Relaxed structures from a DFT study of the step O-H* + SiMe2(NMe2)2 → O-SiMe2(NMe2)* + HNMe2 on α-cristobalite SiO2(101) with 4.9 single silanols per nm²

They can include metastable forms, forms that only their symmetry keeps from distorting, and reference structures, such as a clean host or a free molecule. Many lattices were held, and may come from another functional. Learned potentials proposed many of the starting structures, and made any amorphous part.

A slab (4 C, 27 H, 1 N, 64 O and 33 Si atoms), relaxed in r2SCAN+rVV10 with the first 40 atoms held:
129
Lattice="12.8567 0 0 -2.0524 12.6918 0 0 0 22" pbc="T T F"
H 7.08 2.814 4.75
H 3.353 5.987 4.75
H -0.375 9.16 4.75
H 8.755 12.333 4.75
H 1.73 0.184 5.224
H 10.859 3.357 5.224
H 7.132 6.53 5.224
H 3.405 9.703 5.224
O 5.86 1.102 6.082
Si 6.589 2.542 6.105
O 2.133 4.275 6.082
Si 2.862 5.715 6.105
O 11.262 7.448 6.082
Si -0.866 8.888 6.105
O 7.535 10.621 6.082
Si 8.264 12.061 6.105
O 9.267 0.518 6.524
O 5.539 3.691 6.524
O 1.812 6.864 6.524
O 10.941 10.037 6.524
Si 2.254 0.295 6.593
O 0 2.816 6.648
Si 11.383 3.467 6.593
O 9.129 5.989 6.648
Si 7.656 6.64 6.593
O 5.402 9.162 6.648
Si 3.929 9.813 6.593
O 1.675 12.335 6.648
O 2.383 1.84 7.04
O 11.512 5.013 7.04
O 7.785 8.186 7.04
O 4.058 11.358 7.04
Si 5.232 0.017 7.095
Si 1.505 3.19 7.095
Si 10.634 6.363 7.095
Si 6.907 9.536 7.095
O 7.806 2.577 7.164
O 4.078 5.75 7.164
O 0.351 8.923 7.164
O 9.481 12.096 7.164
Si 9.107 1.721 7.598
O 10.408 2.678 7.615
Si 5.377 4.888 7.604
O 6.679 5.846 7.617
Si 1.652 8.069 7.612
O 2.958 9.018 7.615
Si 10.776 11.238 7.6
O -0.774 12.189 7.618
O 5.287 0.652 8.573
O 1.534 3.828 8.577
O 10.663 7.007 8.573
O 6.907 10.162 8.583
O 8.928 1.15 9.098
O 5.179 4.283 9.092
O 1.464 7.55 9.136
O 10.526 10.672 9.092
O 1.764 11.648 9.934
Si 4.59 0.378 9.996
O 0.061 2.165 9.98
Si 0.863 3.574 10.016
O 9.155 5.367 9.963
Si 9.971 6.767 10.004
Si 6.255 9.945 10.041
O 5.47 8.527 10.062
O 3.55 1.583 10.289
O 8.968 7.985 10.336
O -0.142 4.793 10.352
O 5.256 11.169 10.373
Si 9.394 1.392 10.629
Si 5.636 4.492 10.633
Si 11.043 10.867 10.613
Si 1.909 7.751 10.687
O -0.342 10.239 10.76
O 10.854 0.766 10.909
O 7.12 3.91 10.893
O 3.376 7.133 10.944
O 9.526 2.963 10.984
O 5.725 6.061 10.985
O -1.684 12.431 11.006
Si 12.408 1.125 11.123
Si 8.662 4.321 11.107
O 11.121 6.755 11.143
O 2.004 9.302 11.142
O 7.436 9.977 11.147
Si 1.169 10.693 11.115
O 5.722 0.411 11.154
O 2.018 3.559 11.152
Si 4.937 7.458 11.167
Si 3.336 2.669 11.472
Si -0.4 5.911 11.497
Si 8.743 9.096 11.497
Si 5.032 12.297 11.512
O 8.318 0.651 11.577
O 4.601 3.676 11.58
O 0.848 6.933 11.604
O 10.022 10.083 11.598
O 1.24 11.539 12.489
O -0.201 1.813 12.585
O 8.894 5.014 12.569
O 5.184 8.04 12.663
H 3.149 0.889 12.788
H 0.713 1.776 12.903
O 3.033 1.856 12.856
H 9.807 4.983 12.892
O -0.745 5.172 12.91
H 6.104 8.208 12.914
O 8.398 8.352 12.906
O 4.873 11.583 12.944
H -0.406 4.276 13.028
H 8.696 7.44 13.006
H 1.913 11.34 13.248
H 3.539 9.256 13.794
H 5.344 1.41 14.101
H 1.834 9.191 14.275
H 7.07 1.517 14.452
C 2.818 9.595 14.539
Si 4.323 11.871 14.462
N 2.757 11.065 14.563
C 6.144 0.999 14.724
H 5.705 10.057 15.392
H 0.836 11.102 15.41
H 3.103 9.185 15.517
C 5.531 11.108 15.64
C 1.826 11.534 15.593
H 6.495 11.621 15.591
H 1.732 12.621 15.553
H 5.924 1.247 15.766
H 2.141 11.242 16.605
H 5.178 11.158 16.675

A slab (4 C, 27 H, 1 N, 64 O and 33 Si atoms), relaxed in rev-vdW-DF2 with the first 40 atoms held:
129
Lattice="12.8567 0 0 -2.0524 12.6918 0 0 0 22" pbc="T T F"
H 7.08 2.814 4.75
H 3.353 5.987 4.75
H -0.375 9.16 4.75
H 8.755 12.333 4.75
H 1.73 0.184 5.224
H 10.859 3.357 5.224
H 7.132 6.53 5.224
H 3.405 9.703 5.224
O 5.86 1.102 6.082
Si 6.589 2.542 6.105
O 2.133 4.275 6.082
Si 2.862 5.715 6.105
O 11.262 7.448 6.082
Si -0.866 8.888 6.105
O 7.535 10.621 6.082
Si 8.264 12.061 6.105
O 9.267 0.518 6.524
O 5.539 3.691 6.524
O 1.812 6.864 6.524
O 10.941 10.037 6.524
Si 2.254 0.295 6.593
O 0 2.816 6.648
Si 11.383 3.467 6.593
O 9.129 5.989 6.648
Si 7.656 6.64 6.593
O 5.402 9.162 6.648
Si 3.929 9.813 6.593
O 1.675 12.335 6.648
O 2.383 1.84 7.04
O 11.512 5.013 7.04
O 7.785 8.186 7.04
O 4.058 11.358 7.04
Si 5.232 0.017 7.095
Si 1.505 3.19 7.095
Si 10.634 6.363 7.095
Si 6.907 9.536 7.095
O 7.806 2.577 7.164
O 4.078 5.75 7.164
O 0.351 8.923 7.164
O 9.481 12.096 7.164
Si 9.108 1.717 7.621
O 10.418 2.679 7.647
Si 5.378 4.883 7.627
O 6.689 5.847 7.649
Si 1.653 8.064 7.635
O 2.968 9.019 7.647
Si 10.777 11.233 7.623
O -0.764 12.19 7.649
O 5.29 0.663 8.583
O 1.536 3.84 8.587
O 10.663 7.017 8.584
O 6.908 10.173 8.594
O 8.915 1.135 9.129
O 5.166 4.266 9.122
O 10.514 10.657 9.123
O 1.45 7.537 9.168
Si 4.58 0.385 10.013
O 0.061 2.153 10
Si 0.853 3.582 10.033
O 9.153 5.355 9.987
Si 9.96 6.774 10.023
O 1.765 11.636 9.955
O 5.471 8.514 10.085
Si 6.245 9.952 10.06
O 3.517 1.59 10.294
O 8.933 7.992 10.348
O -0.176 4.8 10.361
O 5.22 11.175 10.382
Si 9.405 1.371 10.668
Si 5.645 4.467 10.672
Si 1.916 7.73 10.728
Si 11.053 10.845 10.653
O -0.329 10.188 10.791
O 10.866 0.712 10.94
O 7.132 3.853 10.924
O 9.572 2.95 11.032
O 5.771 6.044 11.031
O 3.386 7.08 10.972
Si 8.675 4.304 11.15
O -1.639 12.417 11.053
O 5.71 0.448 11.19
Si 12.423 1.11 11.165
O 2.006 3.593 11.189
O 11.108 6.789 11.182
Si 4.951 7.44 11.21
O 2.044 9.288 11.198
O 7.425 10.014 11.185
Si 1.183 10.679 11.159
Si 3.314 2.664 11.508
Si -0.422 5.909 11.535
Si 8.722 9.097 11.535
Si 5.012 12.297 11.549
O 8.322 0.641 11.637
O 4.602 3.659 11.641
O 0.85 6.918 11.668
O 10.026 10.069 11.659
O 1.244 11.543 12.538
O -0.196 1.813 12.637
O 8.895 5.008 12.624
O 5.185 8.03 12.718
H 3.106 0.847 12.804
O 2.978 1.824 12.885
H 9.821 4.982 12.945
O -0.797 5.148 12.947
O 8.344 8.335 12.945
H 0.732 1.775 12.953
H 8.652 7.414 13.042
H 6.118 8.186 12.975
O 4.833 11.56 12.98
H -0.461 4.238 13.055
H 1.904 11.323 13.325
H 3.519 9.222 13.872
H 5.297 1.412 14.156
H 1.81 9.147 14.389
H 7.043 1.529 14.477
Si 4.304 11.866 14.518
C 2.803 9.566 14.632
N 2.73 11.041 14.643
C 6.117 1.005 14.77
H 5.733 10.057 15.437
H 0.81 11.079 15.522
H 3.111 9.165 15.618
H 6.513 11.647 15.604
H 1.711 12.612 15.643
C 5.55 11.116 15.682
C 1.809 11.518 15.687
H 5.915 1.257 15.824
H 2.142 11.23 16.704
H 5.216 11.173 16.732

A slab (4 C, 27 H, 1 N, 64 O and 33 Si atoms), relaxed in PBEsol with the first 40 atoms held:
129
Lattice="12.8567 0 0 -2.0524 12.6918 0 0 0 22" pbc="T T F"
H 7.08 2.814 4.75
H 3.353 5.987 4.75
H -0.375 9.16 4.75
H 8.755 12.333 4.75
H 1.73 0.184 5.224
H 10.859 3.357 5.224
H 7.132 6.53 5.224
H 3.405 9.703 5.224
O 5.86 1.102 6.082
Si 6.589 2.542 6.105
O 2.133 4.275 6.082
Si 2.862 5.715 6.105
O 11.262 7.448 6.082
Si -0.866 8.888 6.105
O 7.535 10.621 6.082
Si 8.264 12.061 6.105
O 9.267 0.518 6.524
O 5.539 3.691 6.524
O 1.812 6.864 6.524
O 10.941 10.037 6.524
Si 2.254 0.295 6.593
O 0 2.816 6.648
Si 11.383 3.467 6.593
O 9.129 5.989 6.648
Si 7.656 6.64 6.593
O 5.402 9.162 6.648
Si 3.929 9.813 6.593
O 1.675 12.335 6.648
O 2.383 1.84 7.04
O 11.512 5.013 7.04
O 7.785 8.186 7.04
O 4.058 11.358 7.04
Si 5.232 0.017 7.095
Si 1.505 3.19 7.095
Si 10.634 6.363 7.095
Si 6.907 9.536 7.095
O 7.806 2.577 7.164
O 4.078 5.75 7.164
O 0.351 8.923 7.164
O 9.481 12.096 7.164
Si 9.111 1.72 7.615
O 10.416 2.68 7.635
Si 5.379 4.886 7.621
O 6.686 5.848 7.637
Si 1.654 8.067 7.631
O 2.966 9.018 7.634
Si 10.778 11.236 7.618
O -0.766 12.19 7.637
O 5.293 0.645 8.585
O 1.536 3.828 8.586
O 10.67 7.008 8.581
O 6.887 10.16 8.598
O 8.937 1.164 9.132
O 5.185 4.283 9.121
O 10.522 10.683 9.125
O 1.463 7.566 9.173
Si 4.582 0.378 10.012
O 0.052 2.156 9.998
Si 0.856 3.573 10.03
O 9.125 5.371 9.97
Si 9.958 6.77 10.011
O 1.755 11.64 9.968
O 5.443 8.529 10.102
Si 6.24 9.949 10.071
O 3.531 1.592 10.271
O 8.95 8.001 10.322
O -0.16 4.798 10.351
O 5.241 11.18 10.423
Si 9.39 1.417 10.677
Si 5.62 4.49 10.68
Si 1.887 7.762 10.742
Si 11.027 10.871 10.663
O -0.353 10.241 10.829
O 10.847 0.785 10.997
O 9.531 2.992 11.046
O 7.111 3.917 10.979
O 5.706 6.062 11.043
O 3.355 7.138 11.028
O -1.696 12.435 11.083
O 5.709 0.445 11.184
Si 12.411 1.148 11.188
O 2.008 3.576 11.18
Si 8.657 4.354 11.161
O 11.099 6.767 11.17
Si 4.924 7.471 11.236
O 1.986 9.311 11.229
O 7.426 9.991 11.183
Si 1.16 10.719 11.189
Si 3.313 2.648 11.491
Si -0.427 5.898 11.521
Si 8.724 9.08 11.522
O 8.307 0.678 11.63
O 4.588 3.654 11.629
Si 5.015 12.32 11.562
O 0.823 6.925 11.657
O 10.007 10.071 11.653
O -0.152 1.871 12.636
O 8.93 5.087 12.609
O 1.258 11.594 12.551
O 5.211 8.053 12.734
H 3.099 0.807 12.753
O 2.966 1.79 12.849
H 0.795 1.835 12.901
O -0.81 5.125 12.921
H 9.874 5.06 12.887
H 6.158 8.198 12.947
O 8.353 8.288 12.912
H -0.498 4.2 12.995
H 8.627 7.348 12.955
O 4.841 11.633 13.017
H 1.921 11.35 13.371
H 3.575 9.27 13.851
H 5.172 1.424 14.182
H 1.86 9.132 14.343
H 6.909 1.606 14.533
Si 4.259 11.922 14.532
C 2.831 9.592 14.6
N 2.7 11.056 14.609
C 6 1.04 14.802
H 5.681 10.139 15.499
H 0.794 11.023 15.51
H 3.141 9.207 15.592
H 1.656 12.581 15.646
C 5.463 11.192 15.743
C 1.784 11.487 15.669
H 6.416 11.746 15.718
H 5.773 1.264 15.858
H 2.141 11.19 16.676
H 5.076 11.234 16.776
